Relaxed structures from a DFT study of N on O's site in amorphous In-Ga-Zn oxide (In:Ga:Zn = 4:2:3)

They can include metastable forms and reference structures, such as a clean host or a free molecule. Learned potentials proposed many of the starting structures, and made any amorphous part.

A periodic cell (Ga16In32NO95Zn24, charge +1), relaxed in r2SCAN:
168
Lattice="12.9054 0 0 0 12.9054 0 0 0 12.9054" pbc="T T T"
O 11.138 4.153 0.104
Ga 11.278 6.004 0.064
O 11.106 8.863 0.067
O 11.622 11.877 0.101
O 9.438 1.645 0.182
O 0.166 6.609 0.415
O 8.12 10.174 0.445
O 2.538 4.439 0.576
In 0.247 8.77 0.678
In 6.142 10.839 0.74
O 6.645 1.083 0.813
In 8.511 8.08 0.846
In 11.274 0.876 0.865
Zn 6.287 2.962 0.916
N 6.655 6.75 0.937
O 0.542 1.337 1.054
O 9.87 6.484 1.165
O 5.16 7.029 1.163
Ga 3.031 0.156 1.325
O 3.442 1.965 1.266
O 2.274 9.066 1.274
In 10.571 10.502 1.331
Zn 1.618 2.981 1.482
O 4.521 11.989 1.46
Zn 8.282 0.471 1.565
O 7.999 3.837 1.618
Zn 3.905 5.401 1.688
O 9.829 12.335 2.063
O 5.257 4.058 2.214
O 12.513 10.128 2.154
In 6.799 5.48 2.586
Zn 0.825 6.224 2.596
O 9.433 9.075 2.559
O 6.884 11.475 2.653
O 12.084 5.37 2.77
O 2.715 6.324 2.853
O 11.445 1.687 2.97
Zn 4.319 2.387 2.97
Zn 2.513 8.424 3.025
O 2.366 12.869 3.04
Ga 8.624 3.101 3.151
Ga 5.271 12.229 3.168
In 0.544 0.915 3.312
In 10.262 6.282 3.258
O 1.146 3.046 3.367
O 8.54 1.312 3.455
O 8.262 6.446 3.628
O 0.579 7.953 3.623
In 8.064 10.085 3.72
O 5.489 1.022 3.773
In 11.986 3.591 3.805
Ga 12.872 10.358 3.894
In 10.257 0.099 4.012
O 9.912 4.097 3.978
O 6.43 8.853 4.046
O 12.245 12.14 4.081
O 4.177 11.229 4.216
O 5.518 5.892 4.423
O 7.246 3.456 4.502
O 3.904 3.288 4.618
Zn 3.545 6.421 4.674
Zn 7.047 1.41 4.763
O 3.288 8.376 4.803
Ga 2.722 12.31 4.853
Ga 5.489 4.121 4.99
O 9.078 11.429 4.981
O 11.775 9.476 5.095
O 11.045 6.624 5.237
In 7.144 7.235 5.194
Ga 12.492 7.756 5.16
O 1.389 10.856 5.168
O 1.334 0.885 5.332
In 4.958 9.612 5.268
In 1.977 3.454 5.446
O 12.818 3.744 5.705
Zn 8.867 4.112 5.694
O 10.893 0.663 5.925
O 2.556 5.465 6.019
O 8.586 8.616 6.04
In 12.697 12.431 6.217
In 10.155 10.058 6.332
O 8.221 5.737 6.413
O 6.376 10.891 6.387
O 3.607 12.859 6.379
In 2.145 9.328 6.493
O 7.955 1.145 6.597
Zn 7.88 12.079 6.552
O 0.733 7.758 6.656
O 5.834 3.979 6.761
O 9.994 3.207 6.942
In 9.832 6.87 7.011
O 6.16 7.627 7.06
O 3.981 9.903 7.098
Ga 9.842 1.413 7.189
Zn 2.362 1.068 7.334
Zn 4.748 11.686 7.343
Ga 1.745 6.322 7.431
In 11.899 3.902 7.524
O 11.573 11.127 7.51
Zn 7.018 2.538 7.626
O 2.538 3.034 7.578
O 10.697 8.498 7.711
In 7.23 9.383 7.655
O 8.755 10.895 7.843
O 0.769 0.018 7.942
In 6.675 5.702 7.929
Zn 4.315 3.609 7.983
O 0.593 5.207 8.359
O 10.845 5.549 8.481
O 1.364 9.947 8.46
In 12.29 9.341 8.572
O 2.843 7.167 8.65
O 10.359 0.727 8.823
O 5.488 2.191 8.806
O 7.803 3.948 8.763
O 12.627 2.631 8.994
Zn 10.186 11.556 9.043
O 8.144 6.767 9.127
O 5.401 12.055 9.105
O 2.919 0.709 9.249
Zn 12.361 0.745 9.243
O 5.209 4.917 9.2
In 1.946 11.794 9.385
In 1.552 3.384 9.54
Ga 4.682 0.741 9.606
Ga 12.267 6.045 9.699
O 0.074 7.71 9.813
O 6.837 9.513 9.787
In 9.288 5.052 9.921
Zn 3.959 6.154 9.965
In 2.025 8.579 10.065
O 11.118 10.018 10.187
In 6.501 3.432 10.37
Ga 7.263 7.777 10.397
O 3.217 10.408 10.441
Zn 5.191 10.638 10.446
O 10.212 3.261 10.505
O 0.37 12.473 10.613
O 2.917 4.521 10.654
O 7.519 1.632 10.824
O 9.414 12.079 10.784
In 9.587 1.246 10.883
O 0.092 4.705 10.91
O 5.743 6.98 11.033
O 10.848 6.382 11.109
Zn 10.648 8.367 11.138
In 8.233 10.539 11.262
O 4.767 1.263 11.397
O 1.722 2.245 11.441
Ga 11.796 3.355 11.438
O 2.916 7.242 11.498
O 8.624 8.356 11.517
Zn 12.256 10.964 11.476
O 8.044 4.635 11.587
O 11.924 1.538 11.716
O 6.48 11.747 11.742
O 0.933 9.674 11.764
Ga 6.438 0.671 11.941
Ga 0.835 0.742 12.066
In 3.576 2.947 12.12
In 1.643 5.661 12.055
O 5.506 3.866 12.229
Zn 6.551 5.624 12.284
Zn 4.55 7.837 12.421
O 4.814 9.732 12.478
In 2.774 10.406 12.613
O 2.188 12.412 12.758
Zn 9.207 3.646 12.896

A periodic cell (Ga16In32NO95Zn24, charge +1), relaxed in HSE06:
168
Lattice="12.9054 0 0 0 12.9054 0 0 0 12.9054" pbc="T T T"
O 11.14 8.914 0.047
O 11.127 4.173 0.09
Ga 11.277 6.018 0.053
O 11.627 11.896 0.114
O 9.464 1.636 0.179
O 0.164 6.612 0.408
O 7.982 10.121 0.429
O 2.535 4.446 0.571
In 0.259 8.763 0.665
In 6.071 10.861 0.728
O 6.659 1.106 0.799
In 8.482 8.081 0.849
In 11.295 0.887 0.866
Zn 6.296 2.984 0.913
N 6.65 6.741 0.953
O 0.554 1.34 1.061
O 5.191 7.037 1.143
O 9.902 6.536 1.179
Ga 3.002 0.174 1.331
O 3.437 1.977 1.275
O 2.266 9.071 1.257
In 10.628 10.509 1.349
Zn 1.627 2.984 1.505
O 4.501 12.028 1.468
Zn 8.298 0.487 1.552
O 8.014 3.843 1.633
Zn 3.911 5.411 1.687
O 9.821 12.313 2.072
O 5.272 4.075 2.218
O 12.543 10.115 2.154
O 9.413 9.129 2.504
In 6.814 5.487 2.597
Zn 0.816 6.224 2.607
O 6.845 11.496 2.63
O 12.093 5.325 2.778
O 2.717 6.316 2.86
O 11.461 1.672 2.974
Zn 4.327 2.406 2.982
Zn 2.5 8.412 3.012
O 2.356 12.87 3.047
Ga 8.625 3.1 3.163
Ga 5.251 12.26 3.166
In 0.545 0.906 3.329
In 10.276 6.228 3.258
O 1.157 3.028 3.397
O 8.553 1.31 3.453
O 8.284 6.434 3.638
O 0.574 7.934 3.626
In 8.059 10.145 3.64
O 5.49 1.038 3.787
In 12.002 3.566 3.826
Ga 12.869 10.356 3.897
In 10.257 0.084 4.008
O 9.929 4.071 3.986
O 6.492 8.88 4.093
O 12.237 12.131 4.082
O 4.182 11.243 4.217
O 5.551 5.899 4.43
O 7.258 3.451 4.512
O 3.911 3.323 4.625
Zn 3.565 6.439 4.674
Zn 7.062 1.415 4.762
O 3.317 8.39 4.777
Ga 2.702 12.291 4.857
Ga 5.506 4.135 5
O 9.075 11.4 4.97
O 11.753 9.466 5.059
O 1.389 10.825 5.15
O 11.047 6.614 5.223
In 7.183 7.24 5.208
Ga 12.482 7.758 5.164
In 4.971 9.629 5.247
O 1.306 0.829 5.338
In 1.995 3.508 5.458
O 12.834 3.739 5.717
Zn 8.891 4.107 5.705
O 10.871 0.643 5.92
O 2.577 5.484 6.032
O 8.609 8.562 6.132
In 12.672 12.425 6.22
In 10.155 10.025 6.325
O 8.241 5.724 6.427
O 6.374 10.878 6.411
O 3.582 12.838 6.381
In 2.157 9.323 6.471
O 7.958 1.128 6.61
O 0.77 7.756 6.618
Zn 7.895 12.049 6.551
O 5.847 3.973 6.766
O 10.021 3.188 6.947
In 9.848 6.859 7.014
O 6.183 7.601 7.068
O 3.986 9.882 7.067
Ga 9.843 1.4 7.195
Zn 2.338 1.06 7.325
Zn 4.735 11.67 7.342
Ga 1.746 6.335 7.435
In 11.91 3.904 7.53
O 11.561 11.114 7.483
Zn 7.008 2.519 7.643
O 2.538 3.035 7.578
O 10.816 8.453 7.629
In 7.219 9.368 7.658
O 8.763 10.857 7.835
O 0.74 0.012 7.943
In 6.693 5.692 7.934
Zn 4.325 3.61 7.986
O 0.591 5.218 8.355
O 1.366 9.947 8.441
O 10.843 5.535 8.492
In 12.298 9.366 8.577
O 2.84 7.169 8.659
O 10.352 0.714 8.833
O 5.479 2.191 8.824
O 7.803 3.936 8.771
O 12.634 2.646 8.997
Zn 10.16 11.541 9.049
O 5.374 12.062 9.106
O 2.905 0.686 9.233
O 5.224 4.923 9.201
O 8.147 6.746 9.152
Zn 12.359 0.76 9.251
In 1.918 11.792 9.377
In 1.55 3.396 9.54
Ga 4.657 0.743 9.608
Ga 12.265 6.056 9.698
O 0.08 7.717 9.793
O 6.834 9.508 9.787
In 9.287 5.033 9.922
Zn 3.961 6.153 9.964
In 2.02 8.578 10.055
O 11.123 10.032 10.168
In 6.5 3.434 10.37
Ga 7.275 7.779 10.4
O 3.184 10.41 10.426
Zn 5.163 10.645 10.437
O 10.203 3.244 10.517
O 0.368 12.479 10.62
O 2.908 4.522 10.652
O 7.512 1.639 10.834
O 9.37 12.068 10.792
In 9.567 1.234 10.886
O 0.088 4.716 10.912
O 5.758 6.992 11.046
O 10.853 6.395 11.106
Zn 10.639 8.386 11.142
In 8.18 10.546 11.286
O 4.751 1.277 11.393
O 1.741 2.245 11.426
Ga 11.789 3.364 11.437
O 2.904 7.24 11.494
O 8.63 8.372 11.517
Zn 12.25 10.969 11.486
O 8.044 4.628 11.583
O 11.944 1.557 11.729
O 6.443 11.765 11.744
O 0.924 9.67 11.754
Ga 6.415 0.685 11.94
Ga 0.843 0.756 12.062
In 3.571 2.957 12.123
In 1.642 5.661 12.052
O 5.501 3.863 12.219
Zn 6.553 5.625 12.283
Zn 4.546 7.852 12.41
O 4.757 9.754 12.471
In 2.736 10.415 12.595
O 2.177 12.415 12.764
Zn 9.209 3.64 12.893

A periodic cell (Ga16In32NO95Zn24, net moment 1 μB), relaxed in r2SCAN:
168
Lattice="12.9054 0 0 0 12.9054 0 0 0 12.9054" pbc="T T T"
O 9.455 1.626 0.112
O 11.159 4.047 0.108
Ga 11.371 5.879 0.111
O 11.173 8.898 0.07
O 11.832 11.969 0.087
O 8.653 10.498 0.344
O 0.236 6.546 0.439
O 2.543 4.274 0.607
In 9.034 8.32 0.694
In 6.365 10.478 0.747
In 0.284 8.714 0.787
O 6.63 1.035 0.872
In 11.301 0.966 0.867
O 5.128 6.222 0.901
O 0.541 1.281 1.099
Zn 6.241 2.94 1.138
O 9.961 6.487 1.123
N 6.932 8.396 1.15
O 3.449 1.816 1.335
O 2.332 8.958 1.314
In 10.67 10.681 1.305
O 4.612 11.796 1.436
Ga 3.139 12.901 1.387
Zn 8.344 0.536 1.516
Zn 1.611 2.87 1.502
O 7.952 3.857 1.487
Zn 3.882 5.003 1.883
O 9.964 12.501 2.047
O 12.596 10.192 2.17
In 6.276 6.923 2.52
O 5.23 3.777 2.615
Zn 0.833 6.079 2.591
O 9.643 9.145 2.619
O 7.011 11.264 2.647
O 12.015 5.367 2.735
O 2.719 6.177 2.896
O 11.501 1.731 3.014
Ga 8.448 3.299 3.103
Zn 2.488 8.314 3.071
Ga 5.412 12.022 3.113
O 2.433 12.859 3.147
Zn 4.214 2.119 3.169
In 10.139 6.262 3.216
In 0.591 0.952 3.395
O 8.547 1.442 3.377
O 1.128 3.095 3.37
O 8.086 6.42 3.477
O 0.561 7.844 3.536
In 11.935 3.628 3.827
In 8.14 9.912 3.804
O 5.493 0.775 3.857
Ga 12.875 10.437 3.92
In 10.233 0.217 4.011
O 9.843 4.161 3.961
O 6.363 8.642 3.993
O 4.292 10.977 4.137
O 12.269 12.2 4.165
O 5.425 6.005 4.38
O 7.259 3.406 4.592
Zn 7.074 1.383 4.686
Ga 5.478 4.132 4.682
Zn 3.462 6.324 4.749
O 3.875 3.142 4.791
Ga 2.886 12.018 4.765
O 3.236 8.285 4.86
O 9.085 11.497 4.934
Ga 12.476 7.727 5.066
O 11.828 9.472 5.091
O 1.454 10.784 5.114
O 10.985 6.658 5.183
In 7.253 7.122 5.259
In 4.987 9.413 5.351
O 1.185 1.168 5.459
In 1.903 3.372 5.487
O 12.755 3.898 5.72
Zn 8.848 4.062 5.694
O 8.531 8.794 5.768
O 10.837 0.74 5.934
O 2.496 5.393 6.086
In 10.163 10.102 6.247
In 12.649 12.593 6.267
O 3.528 12.699 6.319
O 6.362 10.837 6.357
O 8.316 5.738 6.459
In 2.113 9.268 6.516
Zn 7.851 12.081 6.474
O 7.92 1.155 6.604
O 5.798 4.112 6.624
O 0.649 7.716 6.638
O 9.976 3.24 6.986
O 6.24 7.657 7.048
In 9.983 6.763 7.065
O 3.962 9.828 7.115
Ga 9.767 1.447 7.209
Zn 2.37 1.02 7.268
Zn 4.737 11.613 7.345
Ga 1.669 6.284 7.449
Zn 6.926 2.619 7.515
O 11.579 11.129 7.45
O 2.527 2.989 7.638
In 11.908 3.84 7.576
O 10.549 8.545 7.692
In 7.289 9.413 7.666
Zn 4.315 3.646 7.849
O 8.772 10.93 7.789
In 6.672 5.687 7.946
O 0.749 0.024 7.995
O 0.579 5.163 8.421
O 10.861 5.505 8.549
In 12.259 9.303 8.484
O 1.339 9.899 8.454
O 2.772 7.143 8.659
O 10.386 0.779 8.802
O 5.468 2.198 8.775
O 7.765 3.925 8.775
Zn 10.252 11.595 8.956
O 3.001 0.617 9.139
O 12.612 2.632 9.103
O 8.16 6.744 9.131
O 5.449 11.974 9.086
O 5.181 4.924 9.191
Zn 12.375 0.735 9.366
In 1.974 11.753 9.364
Ga 4.752 0.685 9.566
In 1.606 3.271 9.586
Ga 12.3 5.978 9.772
O 0.002 7.7 9.804
O 6.882 9.474 9.78
In 9.241 5.054 9.976
Zn 3.876 6.071 9.954
In 1.99 8.541 10.11
O 11.198 10.017 10.149
In 6.484 3.369 10.39
O 3.211 10.364 10.43
O 10.172 3.269 10.53
Ga 7.354 7.763 10.453
Zn 5.215 10.57 10.486
O 0.433 12.399 10.632
O 2.946 4.407 10.709
O 9.523 12.106 10.679
O 7.453 1.532 10.849
In 9.54 1.249 10.854
O 0.139 4.663 10.981
Zn 10.842 8.331 11.085
O 10.894 6.325 11.165
O 5.927 6.932 11.197
In 8.349 10.585 11.186
O 4.741 1.067 11.391
O 1.757 2.068 11.444
Ga 11.807 3.304 11.397
O 8.793 8.439 11.407
O 2.975 7.154 11.479
Zn 12.308 10.905 11.485
O 7.951 4.663 11.628
O 11.957 1.499 11.675
O 0.964 9.572 11.829
O 6.525 11.611 11.804
Ga 6.405 0.557 12.03
In 1.732 5.572 12.119
Ga 0.826 0.595 12.152
In 3.581 2.752 12.168
O 5.49 3.635 12.292
Zn 6.358 5.45 12.444
O 4.807 9.588 12.43
Zn 4.627 7.687 12.528
In 2.834 10.309 12.637
Zn 9.177 3.633 12.895
O 2.189 12.285 12.872

A periodic cell (Ga16In32NO95Zn24, net moment 1 μB), relaxed in HSE06:
168
Lattice="12.9054 0 0 0 12.9054 0 0 0 12.9054" pbc="T T T"
O 9.499 1.623 0.096
O 11.146 4.082 0.096
Ga 11.361 5.909 0.095
O 11.166 8.908 0.073
O 11.793 11.957 0.077
O 8.639 10.512 0.346
O 0.229 6.557 0.435
O 2.538 4.275 0.596
In 9.033 8.343 0.71
In 0.268 8.731 0.786
In 6.348 10.476 0.758
In 11.329 0.948 0.858
O 6.654 1.046 0.862
O 5.154 6.236 0.924
O 0.551 1.273 1.091
Zn 6.244 2.948 1.137
O 9.978 6.522 1.14
N 6.941 8.409 1.179
O 3.449 1.815 1.335
O 2.3 8.981 1.311
In 10.654 10.69 1.308
O 4.622 11.826 1.443
Ga 3.134 12.902 1.393
Zn 8.377 0.572 1.501
Zn 1.629 2.86 1.518
O 7.966 3.839 1.5
Zn 3.888 5.015 1.874
O 9.985 12.517 2.051
O 12.574 10.197 2.173
In 6.295 6.928 2.538
O 5.227 3.773 2.617
Zn 0.818 6.087 2.574
O 9.631 9.192 2.609
O 6.991 11.235 2.659
O 12.014 5.34 2.752
O 2.712 6.175 2.891
O 11.523 1.724 3.021
Ga 8.453 3.293 3.117
Zn 2.47 8.301 3.06
Ga 5.418 12.037 3.112
Zn 4.227 2.122 3.181
In 10.144 6.224 3.217
O 2.424 12.864 3.152
In 0.596 0.955 3.419
O 8.562 1.443 3.384
O 1.136 3.079 3.382
O 8.101 6.435 3.493
O 0.545 7.837 3.521
In 11.947 3.613 3.838
In 8.138 9.913 3.809
O 5.506 0.778 3.866
Ga 12.864 10.447 3.919
In 10.241 0.215 4.009
O 9.852 4.147 3.967
O 6.369 8.631 4.012
O 4.297 10.987 4.123
O 12.279 12.207 4.191
O 5.438 6.002 4.384
O 7.264 3.408 4.597
Zn 7.089 1.389 4.69
Ga 5.483 4.136 4.691
Zn 3.46 6.325 4.742
O 3.876 3.158 4.799
O 3.245 8.286 4.842
Ga 2.88 11.998 4.754
O 9.091 11.495 4.931
Ga 12.473 7.734 5.055
O 11.824 9.471 5.081
O 1.469 10.749 5.075
O 10.988 6.66 5.175
In 7.266 7.128 5.274
In 4.978 9.428 5.319
O 1.163 1.181 5.479
In 1.909 3.373 5.5
O 12.759 3.887 5.725
Zn 8.857 4.072 5.7
O 8.525 8.809 5.755
O 10.82 0.743 5.931
O 2.493 5.39 6.085
In 10.162 10.088 6.238
In 12.62 12.618 6.283
O 3.507 12.677 6.308
O 6.354 10.828 6.36
O 8.336 5.749 6.471
In 2.112 9.265 6.495
Zn 7.861 12.06 6.472
O 7.923 1.144 6.616
O 5.815 4.106 6.632
O 0.67 7.713 6.604
O 9.988 3.236 6.988
In 10.013 6.749 7.058
O 6.283 7.634 7.076
O 3.96 9.809 7.082
Ga 9.765 1.449 7.215
Zn 2.355 1.004 7.269
Zn 4.721 11.598 7.343
Ga 1.663 6.286 7.439
O 11.566 11.124 7.432
Zn 6.917 2.601 7.532
In 11.912 3.843 7.573
O 2.537 2.983 7.651
O 10.581 8.528 7.66
In 7.271 9.414 7.662
O 8.769 10.898 7.778
Zn 4.329 3.643 7.859
O 0.732 0.005 8
In 6.692 5.674 7.96
O 0.568 5.174 8.412
O 1.333 9.893 8.436
O 10.857 5.498 8.55
In 12.254 9.32 8.483
O 2.757 7.137 8.658
O 10.388 0.775 8.803
O 5.465 2.191 8.797
O 7.765 3.912 8.785
Zn 10.23 11.587 8.947
O 3.008 0.56 9.117
O 12.632 2.638 9.075
O 5.437 11.967 9.088
O 5.196 4.928 9.199
O 8.161 6.715 9.169
Zn 12.383 0.751 9.38
In 1.955 11.732 9.363
Ga 4.742 0.674 9.572
In 1.6 3.292 9.579
Ga 12.293 5.988 9.767
O 0.002 7.705 9.773
O 6.885 9.469 9.775
Zn 3.858 6.061 9.938
In 9.239 5.033 9.977
In 1.979 8.531 10.1
O 11.202 10.03 10.138
In 6.489 3.359 10.396
O 3.192 10.343 10.427
O 10.179 3.257 10.525
Ga 7.362 7.769 10.457
Zn 5.203 10.566 10.486
O 0.448 12.405 10.642
O 2.928 4.415 10.705
O 9.472 12.111 10.652
In 9.528 1.245 10.847
O 7.452 1.533 10.865
O 0.13 4.673 10.978
Zn 10.819 8.354 11.09
O 10.894 6.344 11.156
O 5.942 6.952 11.22
In 8.326 10.596 11.205
O 4.742 1.077 11.388
O 1.794 2.067 11.414
Ga 11.799 3.316 11.411
O 8.779 8.462 11.423
O 2.956 7.149 11.477
Zn 12.317 10.911 11.484
O 7.952 4.645 11.623
O 11.996 1.519 11.676
O 0.954 9.563 11.823
O 6.508 11.606 11.819
Ga 6.394 0.554 12.034
Ga 0.861 0.617 12.141
In 1.723 5.571 12.119
In 3.585 2.763 12.167
O 5.485 3.64 12.283
Zn 6.356 5.455 12.432
Zn 4.617 7.685 12.523
O 4.783 9.595 12.457
In 2.812 10.302 12.627
Zn 9.179 3.628 12.899
O 2.196 12.279 12.876

A periodic cell (Ga16In32NO95Zn24, charge -1), relaxed in r2SCAN:
168
Lattice="12.9054 0 0 0 12.9054 0 0 0 12.9054" pbc="T T T"
O 9.459 1.621 0.115
O 11.156 4.065 0.116
Ga 11.361 5.904 0.117
O 11.168 8.876 0.082
O 11.823 11.954 0.088
O 8.681 10.494 0.344
O 0.236 6.548 0.449
O 2.535 4.273 0.609
In 8.904 8.309 0.712
In 0.272 8.718 0.787
In 6.383 10.47 0.765
In 11.299 0.945 0.867
O 6.639 1.041 0.876
O 5.153 6.125 0.915
N 6.787 8.363 0.932
O 0.536 1.272 1.099
Zn 6.235 2.94 1.147
O 9.934 6.501 1.112
O 3.439 1.804 1.333
O 2.297 9.008 1.347
In 10.656 10.647 1.3
Ga 3.145 12.884 1.383
Zn 8.34 0.514 1.527
Zn 1.607 2.866 1.493
O 7.952 3.85 1.48
O 4.634 11.811 1.455
Zn 3.886 4.998 1.892
O 9.967 12.485 2.051
O 12.573 10.19 2.181
In 6.312 7.015 2.457
O 5.218 3.735 2.632
Zn 0.826 6.091 2.576
O 9.638 9.103 2.628
O 12.002 5.391 2.737
O 7.045 11.308 2.662
O 2.709 6.175 2.898
O 11.498 1.73 3.017
Ga 8.452 3.304 3.097
Zn 2.481 8.313 3.076
Ga 5.429 12.029 3.125
Zn 4.192 2.097 3.18
In 10.133 6.312 3.208
O 2.436 12.864 3.152
In 0.589 0.955 3.398
O 8.553 1.444 3.378
O 1.118 3.097 3.362
O 8.08 6.441 3.464
O 0.554 7.846 3.551
In 11.927 3.641 3.812
In 8.14 9.902 3.792
O 5.489 0.776 3.884
O 9.841 4.178 3.949
Ga 12.872 10.428 3.927
In 10.233 0.209 4.011
O 6.361 8.663 4.005
O 4.302 10.979 4.14
O 12.271 12.197 4.174
O 5.427 6.006 4.357
O 7.264 3.41 4.587
Zn 7.079 1.392 4.684
Ga 5.473 4.131 4.657
Zn 3.474 6.322 4.742
O 3.864 3.137 4.797
Ga 2.889 12.007 4.763
O 3.238 8.283 4.862
O 9.086 11.485 4.936
Ga 12.472 7.717 5.081
O 11.832 9.468 5.109
O 1.46 10.773 5.105
O 10.968 6.664 5.194
In 7.223 7.108 5.244
In 4.983 9.415 5.361
O 1.169 1.18 5.463
In 1.896 3.38 5.485
O 12.75 3.913 5.707
Zn 8.856 4.068 5.683
O 8.524 8.776 5.788
O 10.826 0.738 5.934
O 2.504 5.392 6.081
In 10.158 10.095 6.252
In 12.639 12.596 6.271
O 3.514 12.694 6.322
O 8.3 5.733 6.446
O 6.355 10.844 6.368
In 2.107 9.255 6.516
Zn 7.85 12.079 6.472
O 7.921 1.155 6.604
O 5.79 4.105 6.61
O 0.654 7.697 6.64
O 9.983 3.247 6.978
O 6.226 7.652 7.044
In 9.949 6.774 7.075
O 3.952 9.835 7.115
Ga 9.764 1.456 7.21
Zn 2.363 1.029 7.269
Zn 4.726 11.615 7.358
Zn 6.912 2.621 7.501
Ga 1.699 6.281 7.459
O 11.572 11.131 7.455
O 2.519 2.993 7.639
In 11.915 3.854 7.569
O 10.549 8.546 7.697
In 7.285 9.409 7.663
Zn 4.304 3.654 7.846
O 8.769 10.932 7.789
In 6.662 5.683 7.938
O 0.74 0.033 7.995
O 0.592 5.165 8.424
O 1.324 9.895 8.433
O 10.867 5.511 8.543
In 12.254 9.296 8.497
O 2.814 7.141 8.642
O 10.387 0.79 8.802
O 5.463 2.189 8.768
O 7.767 3.921 8.765
Zn 10.251 11.601 8.954
O 3.004 0.602 9.128
O 12.624 2.641 9.09
O 8.181 6.74 9.099
O 5.452 11.967 9.098
O 5.173 4.914 9.176
In 1.955 11.748 9.35
Zn 12.376 0.753 9.375
Ga 4.748 0.678 9.572
In 1.606 3.31 9.596
Ga 12.307 5.979 9.778
O 0.016 7.695 9.792
O 6.884 9.465 9.773
In 9.248 5.048 9.968
Zn 3.968 6.13 10.041
In 2.013 8.521 10.098
O 11.188 10.012 10.156
In 6.479 3.367 10.375
Ga 7.366 7.752 10.43
O 3.178 10.369 10.39
O 10.186 3.273 10.535
Zn 5.203 10.581 10.507
O 0.424 12.402 10.631
O 2.974 4.408 10.72
O 9.525 12.11 10.673
O 7.459 1.541 10.845
In 9.545 1.253 10.858
O 0.158 4.668 10.989
O 5.914 6.877 11.097
Zn 10.824 8.332 11.111
O 10.899 6.322 11.16
In 8.357 10.579 11.189
O 4.743 1.057 11.394
O 1.761 2.062 11.438
Ga 11.816 3.318 11.417
O 8.795 8.435 11.388
O 2.985 7.184 11.474
Zn 12.306 10.9 11.485
O 7.956 4.663 11.617
O 11.962 1.508 11.678
O 0.942 9.564 11.822
O 6.57 11.628 11.819
Ga 6.416 0.564 12.033
In 1.776 5.616 12.122
Ga 0.836 0.591 12.151
In 3.58 2.758 12.166
O 5.502 3.605 12.282
Zn 6.362 5.424 12.448
O 4.783 9.693 12.358
In 2.808 10.276 12.61
Zn 5.11 7.823 12.665
Zn 9.179 3.634 12.893
O 2.185 12.27 12.873
